Relaxed surfaces of BaRh3Ge2 (Imma)

Miller indices refer to the conventional cell with roughly a = 7.3 Å, b = 10.1 Å, c = 5.8 Å. A slab's termination, or an adsorbate's site, needn't be the most stable one. Unless it was free, the lattice is the bulk crystal's, which may come from another functional.

A (101) slab with Ba8Rh2 beyond the crystal's formula (Ba16Ge16Rh26), relaxed in PBEsol:
58
Lattice="9.3286 0 0 0 10.055 0 0 0 31.4827" pbc="T T F"
Ba 6.143 1.067 9.515
Ba 1.478 8.988 9.515
Ba 0.963 3.007 10.289
Ba 5.627 7.048 10.289
Rh 7.15 2.541 11.428
Rh 2.486 7.513 11.428
Ge 8.616 0.72 12.06
Ge 3.952 9.335 12.06
Ge 8.412 4.412 12.224
Ge 3.747 5.643 12.224
Rh 1.634 0.079 12.427
Rh 6.298 9.976 12.427
Ba 3.877 2.469 12.54
Rh 1.446 5.019 12.456
Rh 6.111 5.036 12.456
Ba 8.541 7.586 12.54
Rh 0.466 2.536 13.431
Rh 5.13 7.519 13.431
Rh 8.8 0.007 14.467
Rh 4.136 10.048 14.467
Ba 6.761 2.52 14.562
Rh 4.19 5.01 14.561
Rh 8.854 5.045 14.561
Ba 2.096 7.535 14.562
Ge 1.859 4.14 14.701
Ge 6.523 5.915 14.701
Ge 1.814 0.832 14.756
Ge 6.479 9.223 14.756
Rh 3.396 2.494 15.741
Rh 8.06 7.561 15.741
Ge 4.977 0.832 16.727
Ge 0.313 9.223 16.727
Ge 4.932 4.14 16.781
Ge 0.268 5.915 16.781
Ba 0.031 2.52 16.921
Rh 2.602 5.01 16.922
Rh 7.266 5.045 16.922
Ba 4.695 7.535 16.921
Rh 7.32 0.007 17.015
Rh 2.656 10.048 17.015
Rh 6.326 2.536 18.051
Rh 1.661 7.519 18.051
Ba 2.915 2.469 18.943
Ba 7.579 7.586 18.943
Rh 0.681 5.036 19.027
Rh 5.345 5.019 19.027
Rh 5.158 0.079 19.056
Rh 0.493 9.976 19.056
Ge 7.708 4.412 19.258
Ge 3.044 5.643 19.258
Ge 7.504 0.72 19.423
Ge 2.839 9.335 19.423
Rh 8.97 2.541 20.055
Rh 4.305 7.513 20.055
Ba 5.829 3.007 21.193
Ba 1.164 7.048 21.193
Ba 0.649 1.067 21.967
Ba 5.313 8.988 21.967

A (101) slab with Ba8Rh4 beyond the crystal's formula (Ba16Ge16Rh28), relaxed in PBEsol:
60
Lattice="6.858 0 0 1.0265 13.6775 0 0 0 31.4827" pbc="T T F"
Ba 6.15 10.473 9.24
Ba 6.997 5.161 9.488
Rh 6.188 7.904 10.092
Ba 2.992 7.951 10.138
Ba 2.462 0.978 10.337
Rh 0.374 3.256 11.398
Rh 0.856 10.136 11.43
Ge 2.643 3.538 12.131
Ge 3.148 10.414 12.114
Ge 6.766 1.031 12.153
Ge 7.377 7.866 12.197
Rh 5.193 9.11 12.386
Rh 4.698 2.252 12.455
Rh 1.625 5.694 12.473
Ba 4.94 5.758 12.499
Rh 2.101 12.569 12.453
Ba 5.533 12.526 12.585
Rh 2.142 1.367 13.449
Rh 2.702 8.186 13.446
Rh 6.509 0.365 14.537
Ba 6.918 3.611 14.528
Rh 3.339 3.793 14.513
Rh 7.034 7.184 14.527
Rh 3.883 10.622 14.496
Ba 7.498 10.409 14.56
Ge 4.296 1.489 14.729
Ge 2.403 6.078 14.736
Ge 4.856 8.343 14.712
Ge 2.908 12.91 14.719
Rh 4.666 6.059 15.741
Rh 5.179 12.898 15.741
Ge 6.928 6.04 16.746
Ge 4.475 3.775 16.771
Ge 5.035 10.629 16.753
Ge 7.45 12.886 16.763
Ba 1.833 1.709 16.922
Rh 2.822 11.753 16.946
Rh 5.448 1.496 16.987
Rh 2.298 4.934 16.956
Rh 5.992 8.325 16.97
Ba 2.413 8.507 16.955
Rh 6.629 3.932 18.037
Rh 7.189 10.751 18.034
Ba 4.824 13.27 18.898
Rh 0.848 6.424 19.009
Ba 4.391 6.361 18.983
Rh 4.633 9.866 19.028
Rh 1.399 13.226 19.03
Rh 4.138 3.008 19.097
Ge 1.954 4.252 19.285
Ge 2.565 11.087 19.33
Ge 6.183 1.704 19.369
Ge 6.688 8.58 19.351
Rh 1.617 1.982 20.053
Rh 2.099 8.863 20.085
Ba 6.869 11.14 21.145
Ba 6.34 4.168 21.344
Rh 3.143 4.214 21.391
Ba 2.334 6.958 21.995
Ba 3.181 1.645 22.243

A (101) slab with Ba2 beyond the crystal's formula (Ba12Ge20Rh30), relaxed in PBEsol:
62
Lattice="9.3286 0 0 0 10.055 0 0 0 27.4644" pbc="T T F"
Ge 2.975 4.171 7.94
Ge 7.64 5.884 7.94
Ba 7.05 2.633 7.99
Ba 2.386 7.422 7.99
Rh 0.653 5.001 8.295
Rh 5.317 5.054 8.295
Rh 4.183 2.566 9.398
Rh 8.848 7.489 9.398
Ge 5.627 0.769 10.196
Ba 0.995 2.452 10.156
Rh 7.776 4.967 10.217
Rh 3.112 5.088 10.217
Ba 5.659 7.603 10.156
Ge 0.963 9.286 10.196
Rh 3.295 0.052 10.445
Rh 7.959 10.003 10.445
Ge 5.459 4.269 10.545
Ge 0.795 5.786 10.545
Rh 6.976 2.497 11.413
Rh 2.312 7.558 11.413
Ge 8.574 4.161 12.419
Ge 3.91 5.894 12.419
Rh 6.023 0.002 12.541
Rh 1.358 10.053 12.541
Ge 8.387 0.852 12.643
Ba 3.744 2.502 12.644
Ba 8.408 7.553 12.644
Ge 3.723 9.203 12.643
Rh 1.607 5.014 12.734
Rh 6.271 5.041 12.734
Rh 0.532 2.504 13.732
Rh 5.196 7.551 13.732
Rh 4.121 5.041 14.73
Rh 8.786 5.014 14.73
Ge 2.005 0.852 14.822
Ba 6.648 2.502 14.82
Ba 1.984 7.553 14.82
Ge 6.669 9.203 14.822
Rh 4.369 0.002 14.924
Rh 9.034 10.053 14.924
Ge 1.818 4.161 15.046
Ge 6.483 5.894 15.046
Rh 3.416 2.497 16.052
Rh 8.081 7.558 16.052
Ge 4.933 4.269 16.92
Ge 0.268 5.786 16.92
Rh 7.098 0.052 17.02
Rh 2.433 10.003 17.02
Rh 2.616 4.967 17.247
Rh 7.28 5.088 17.247
Ge 4.765 0.769 17.269
Ba 0.069 2.452 17.309
Ba 4.733 7.603 17.309
Ge 0.101 9.286 17.269
Rh 6.209 2.566 18.066
Rh 1.545 7.489 18.066
Rh 0.411 5.001 19.169
Rh 5.075 5.054 19.169
Ba 3.342 2.633 19.475
Ge 7.417 4.171 19.524
Ge 2.752 5.884 19.524
Ba 8.006 7.422 19.475

A (101) slab with Ba2Rh beyond the crystal's formula (Ba6Ge8Rh13), relaxed in PBEsol:
27
Lattice="6.858 0 0 -0.5132 6.8387 0 0 0 27.3661" pbc="T T F"
Ba 5.486 2.218 8.239
Rh 3.488 0.064 9.384
Ge 3.058 2.27 10.167
Ge 5.207 6.638 10.167
Ba 0.84 4.601 10.282
Rh 0.956 1.098 10.372
Rh 4.196 4.454 10.372
Rh 5.33 2.049 11.385
Rh 2.858 3.097 12.498
Rh 6.047 6.502 12.498
Ba 2.726 6.635 12.523
Ge 0.64 1.987 12.606
Ge 5.106 4.207 12.606
Rh 0.467 4.199 13.683
Ba 5.065 1.763 14.843
Ge 2.686 4.191 14.761
Ge 0.293 6.411 14.761
Rh 1.744 1.896 14.868
Rh 4.933 5.301 14.868
Rh 2.461 6.349 15.981
Rh 0.491 0.461 16.994
Rh 3.596 3.944 16.994
Ba 0.093 3.797 17.085
Ge 2.585 1.76 17.199
Ge 4.734 6.128 17.199
Rh 4.816 1.496 17.982
Ba 2.305 6.18 19.127

A (231) slab with Ba4 beyond the crystal's formula (Ba16Ge24Rh36), relaxed in PBEsol:
76
Lattice="6.858 0 0 1.0265 13.6775 0 0 0 31.9076" pbc="T T F"
Ba 2.97 8.208 8.246
Ba 2.398 0.809 8.367
Rh 0.948 10.135 9.44
Ge 2.413 3.507 10.083
Ge 7.28 7.868 10.074
Ge 6.793 1.337 10.217
Ba 5.015 5.521 10.252
Ge 3.165 10.544 10.274
Rh 1.992 12.672 10.315
Rh 4.589 2.224 10.375
Rh 1.699 5.771 10.424
Rh 5.211 9.119 10.384
Ba 5.685 12.515 10.415
Rh 2.627 8.301 11.339
Rh 2.156 1.322 11.411
Rh 3.303 3.811 12.384
Rh 6.537 0.324 12.487
Rh 7.095 7.162 12.486
Ge 4.785 8.094 12.529
Ba 6.975 3.726 12.584
Ge 2.552 6.154 12.637
Ba 7.422 10.357 12.553
Rh 3.995 10.491 12.629
Ge 2.919 12.774 12.551
Ge 4.357 1.555 12.671
Rh 5.115 12.978 13.612
Rh 4.775 5.935 13.757
Ge 4.369 3.674 14.654
Ge 7.363 12.831 14.717
Ba 1.874 1.519 14.83
Ge 6.977 6.262 14.821
Rh 5.832 8.471 14.759
Ge 5.059 10.818 14.84
Rh 5.484 1.466 14.933
Rh 2.254 4.976 14.852
Ba 2.51 8.533 14.925
Rh 2.783 11.812 14.879
Rh 6.517 4.056 15.847
Rh 7.223 10.702 16.06
Rh 4.099 2.946 17.029
Ba 4.372 6.225 16.982
Rh 1.398 13.292 16.974
Ge 1.823 3.94 17.068
Rh 1.05 6.287 17.148
Ge 6.763 8.496 17.087
Rh 4.628 9.781 17.055
Ba 5.008 13.239 17.077
Ge 6.377 1.927 17.191
Ge 2.513 11.084 17.253
Rh 2.107 8.823 18.151
Rh 1.767 1.78 18.296
Ge 2.526 13.203 19.237
Rh 2.887 4.267 19.279
Ge 4.33 8.604 19.27
Ba 6.765 11.032 19.323
Rh 6.176 0.757 19.421
Ge 3.963 1.984 19.356
Ba 6.318 4.4 19.355
Ge 2.097 6.664 19.379
Rh 6.645 7.596 19.422
Rh 3.579 10.947 19.524
Rh 4.726 13.436 20.497
Rh 4.255 6.457 20.569
Ba 1.197 2.243 21.493
Rh 1.671 5.639 21.524
Rh 5.184 8.987 21.484
Rh 2.293 12.534 21.532
Rh 4.89 2.086 21.593
Ge 3.717 4.214 21.634
Ba 1.867 9.237 21.655
Ge 6.947 13.421 21.69
Ge 6.46 6.89 21.833
Ge 4.469 11.251 21.825
Rh 5.934 4.623 22.467
Ba 3.458 0.272 23.541
Ba 3.912 6.55 23.662

A (101) slab with Ba7Ge2Rh beyond the crystal's formula (Ba18Ge24Rh34), relaxed in PBEsol:
76
Lattice="6.858 0 0 1.0265 13.6775 0 0 0 36.0241" pbc="T T F"
Ba 2.542 0.908 10.376
Ba 7.273 10.663 10.38
Ba 3.29 7.559 10.489
Ge 2.555 3.504 12.136
Ge 7.372 7.863 12.071
Ge 3.191 10.375 12.085
Ge 6.812 1.122 12.152
Rh 5.259 9.005 12.442
Rh 2.122 12.553 12.44
Rh 4.666 2.156 12.498
Rh 1.765 5.734 12.497
Ba 5.199 5.447 12.551
Ba 5.39 12.679 12.747
Rh 2.65 8.265 13.408
Rh 2.153 1.339 13.487
Rh 6.482 0.374 14.495
Rh 3.325 3.824 14.461
Rh 7.051 7.217 14.462
Ba 7.449 10.377 14.494
Rh 3.857 10.603 14.501
Ba 7.059 3.554 14.613
Ge 4.792 8.239 14.708
Ge 4.313 1.572 14.82
Ge 2.479 6.138 14.758
Ge 2.814 12.87 14.777
Rh 5.129 12.927 15.728
Rh 4.767 5.973 15.769
Ge 4.469 3.697 16.693
Ge 7.043 6.118 16.718
Ge 5.018 10.633 16.733
Ge 7.447 12.856 16.71
Rh 5.964 8.339 16.939
Rh 5.51 1.459 17.018
Ba 1.889 1.615 17.022
Rh 2.334 4.92 16.988
Ba 2.431 8.511 17.009
Rh 2.812 11.719 16.984
Rh 6.586 4.016 17.981
Rh 7.154 10.742 18.044
Rh 4.07 3.039 19.04
Ba 4.451 6.247 19.015
Rh 4.548 9.838 19.037
Ba 4.993 13.143 19.002
Rh 1.372 13.299 19.006
Rh 0.918 6.419 19.086
Ge 6.293 1.902 19.314
Ge 1.864 4.125 19.291
Ge 6.697 8.64 19.306
Ge 2.414 11.061 19.332
Rh 1.753 1.831 20.296
Rh 2.115 8.785 20.255
Ge 4.068 1.888 21.247
Ge 2.569 13.186 21.204
Ge 2.09 6.519 21.316
Ge 4.403 8.62 21.266
Ba 6.681 11.204 21.411
Rh 6.231 0.707 21.529
Rh 3.025 4.155 21.523
Ba 6.291 4.381 21.53
Rh 6.689 7.541 21.562
Rh 3.557 10.934 21.563
Rh 4.729 13.419 22.537
Rh 4.232 6.493 22.616
Ba 1.492 2.079 23.277
Rh 5.117 9.024 23.527
Ba 1.683 9.311 23.473
Rh 2.216 12.602 23.526
Rh 4.76 2.205 23.584
Rh 1.623 5.753 23.582
Ge 3.691 4.382 23.939
Ge 4.328 11.254 23.888
Ge 6.928 13.636 23.872
Ge 6.368 6.895 23.953
Ba 3.592 7.199 25.535
Ba 3.314 0.173 25.648
Ba 6.467 4.095 25.644

A (101) slab with Ba3Ge2Rh2 beyond the crystal's formula (Ba8Ge12Rh17), relaxed in PBEsol:
37
Lattice="6.858 0 0 -0.5132 6.8387 0 0 0 31.9076" pbc="T T F"
Ba 5.751 2.503 8.386
Ge 3.107 2.273 10.082
Ge 5.207 6.687 10.082
Rh 0.955 1.26 10.421
Rh 4.357 4.466 10.421
Ba 0.913 4.68 10.471
Rh 5.298 2.014 11.395
Rh 2.821 3.044 12.429
Rh 5.997 6.461 12.429
Ba 2.784 6.697 12.501
Ge 0.605 1.946 12.699
Ge 5.068 4.168 12.699
Rh 0.492 4.227 13.683
Ge 2.789 4.19 14.656
Ge 0.284 6.514 14.656
Rh 1.794 1.939 14.923
Rh 4.972 5.354 14.923
Ba 5.074 1.773 14.956
Rh 2.415 6.299 15.954
Rh 0.37 0.404 16.985
Rh 3.548 3.819 16.985
Ba 0.268 3.985 16.951
Ge 2.553 1.568 17.252
Ge 4.545 6.083 17.252
Rh 4.85 1.532 18.225
Ge 0.275 1.59 19.209
Ge 4.738 3.812 19.209
Ba 2.045 5.9 19.407
Rh 2.521 2.714 19.478
Rh 5.691 6.136 19.478
Rh 0.045 3.744 20.513
Ba 4.43 1.079 21.437
Rh 0.985 1.292 21.486
Rh 4.387 4.498 21.486
Ge 2.236 3.485 21.826
Ge -0.377 5.91 21.826
Ba 6.449 3.255 23.522
